Relaxed surfaces of TeS2Zn3 (Cmc21)

Miller indices refer to the conventional cell with roughly a = 12.0 Å, b = 6.9 Å, c = 6.5 Å. A slab's termination, or an adsorbate's site, needn't be the most stable one. Unless it was free, the lattice is the bulk crystal's, which may come from another functional.

A (110) slab with H added as an adsorbate (1 H, 8 S, 4 Te and 12 Zn atoms, net moment 0.8 μB), relaxed in RPBE with the first 16 atoms held:
25
Lattice="6.6617 0 0 0 7.047 0 0 0 24.445" pbc="T T F"
Te 6.658 3.073 5.638
S 3.312 0.541 5.872
Zn 1.098 0.838 6.406
Zn 4.241 2.561 6.49
Zn 4.186 6.393 7.703
Zn 0.847 4.183 7.93
S 6.618 6.455 7.876
S 3.308 4.152 7.979
Zn 0.594 0.711 9.804
Te 3.273 0.627 9.91
S 6.623 3.034 9.903
Zn 4.201 3.151 10.011
Zn 0.87 3.939 11.935
S 3.292 4.055 12.042
Te 6.604 6.462 12.035
Zn 3.925 6.378 12.141
S 6.641 2.927 13.914
Zn 4.209 2.881 13.968
S 3.262 0.63 14.069
Zn 0.829 0.692 14.235
Zn 4.43 6.357 15.575
Zn 0.344 4.398 15.796
S 6.636 6.686 16.133
Te 3.881 3.94 16.438
H 1.823 3.908 16.468

A (110) slab with H added as an adsorbate (1 H, 8 S, 4 Te and 12 Zn atoms, net moment 1 μB), relaxed in RPBE with the first 16 atoms held:
25
Lattice="6.6617 0 0 0 7.047 0 0 0 24.445" pbc="T T F"
Te 6.658 3.073 5.638
S 3.312 0.541 5.872
Zn 1.098 0.838 6.406
Zn 4.241 2.561 6.49
Zn 4.186 6.393 7.703
Zn 0.847 4.183 7.93
S 6.618 6.455 7.876
S 3.308 4.152 7.979
Zn 0.594 0.711 9.804
Te 3.273 0.627 9.91
S 6.623 3.034 9.903
Zn 4.201 3.151 10.011
Zn 0.87 3.939 11.935
S 3.292 4.055 12.042
Te 6.604 6.462 12.035
Zn 3.925 6.378 12.141
H 5.086 5.651 13.638
S 3.248 0.718 14.02
Zn 4.182 2.943 14.045
S 6.643 2.974 13.967
Zn 0.878 0.763 14.297
Zn 4.51 6.168 15.282
Zn 0.941 4.58 15.464
S 6.653 6.589 16.075
Te 3.343 4.053 16.318

A (110) slab with H added as an adsorbate (1 H, 8 S, 4 Te and 12 Zn atoms), relaxed in RPBE with the first 16 atoms held:
25
Lattice="6.6617 0 0 0 7.047 0 0 0 24.445" pbc="T T F"
Te 6.658 3.073 5.638
S 3.312 0.541 5.872
Zn 1.098 0.838 6.406
Zn 4.241 2.561 6.49
Zn 4.186 6.393 7.703
Zn 0.847 4.183 7.93
S 6.618 6.455 7.876
S 3.308 4.152 7.979
Zn 0.594 0.711 9.804
Te 3.273 0.627 9.91
S 6.623 3.034 9.903
Zn 4.201 3.151 10.011
Zn 0.87 3.939 11.935
S 3.292 4.055 12.042
Te 6.604 6.462 12.035
Zn 3.925 6.378 12.141
Zn 4.13 2.918 14.038
S 6.634 2.935 13.955
S 3.329 0.631 14.061
Zn 0.993 0.776 14.069
Zn 1.067 4.347 15.455
S 6.641 6.423 15.844
Zn 3.87 6.656 16.315
Te 3.381 3.881 16.447
H 0.643 6.792 16.967

A (110) slab with H added as an adsorbate (1 H, 8 S, 4 Te and 12 Zn atoms, net moment 1 μB), relaxed in RPBE with the first 16 atoms held:
25
Lattice="6.6617 0 0 0 7.047 0 0 0 24.445" pbc="T T F"
Te 6.658 3.073 5.638
S 3.312 0.541 5.872
Zn 1.098 0.838 6.406
Zn 4.241 2.561 6.49
Zn 4.186 6.393 7.703
Zn 0.847 4.183 7.93
S 6.618 6.455 7.876
S 3.308 4.152 7.979
Zn 0.594 0.711 9.804
Te 3.273 0.627 9.91
S 6.623 3.034 9.903
Zn 4.201 3.151 10.011
Zn 0.87 3.939 11.935
S 3.292 4.055 12.042
Te 6.604 6.462 12.035
Zn 3.925 6.378 12.141
S 6.54 2.978 13.908
Zn 4.11 2.883 14.016
S 3.348 0.564 14.098
Zn 0.915 0.8 14.168
Zn 0.681 4.322 15.632
H 0.317 0.039 15.698
Zn 4.182 6.115 15.684
Te 3.129 3.833 16.342
S 6.251 6.067 16.702

A (110) slab (8 S, 4 Te and 12 Zn atoms), relaxed in RPBE with the first 16 atoms held:
24
Lattice="6.6617 0 0 0 7.047 0 0 0 24.445" pbc="T T F"
Te 6.658 3.073 5.638
S 3.312 0.541 5.872
Zn 1.098 0.838 6.406
Zn 4.241 2.561 6.49
Zn 4.186 6.393 7.703
Zn 0.847 4.183 7.93
S 6.618 6.455 7.876
S 3.308 4.152 7.979
Zn 0.594 0.711 9.804
Te 3.273 0.627 9.91
S 6.623 3.034 9.903
Zn 4.201 3.151 10.011
Zn 0.87 3.939 11.935
S 3.292 4.055 12.042
Te 6.604 6.462 12.035
Zn 3.925 6.378 12.141
Zn 4.173 2.907 14.02
S 6.636 2.936 13.965
S 3.283 0.635 14.068
Zn 0.851 0.696 14.245
Zn 0.906 4.526 15.455
Zn 4.422 6.252 15.54
S 6.638 6.547 16.073
Te 3.32 4.018 16.309
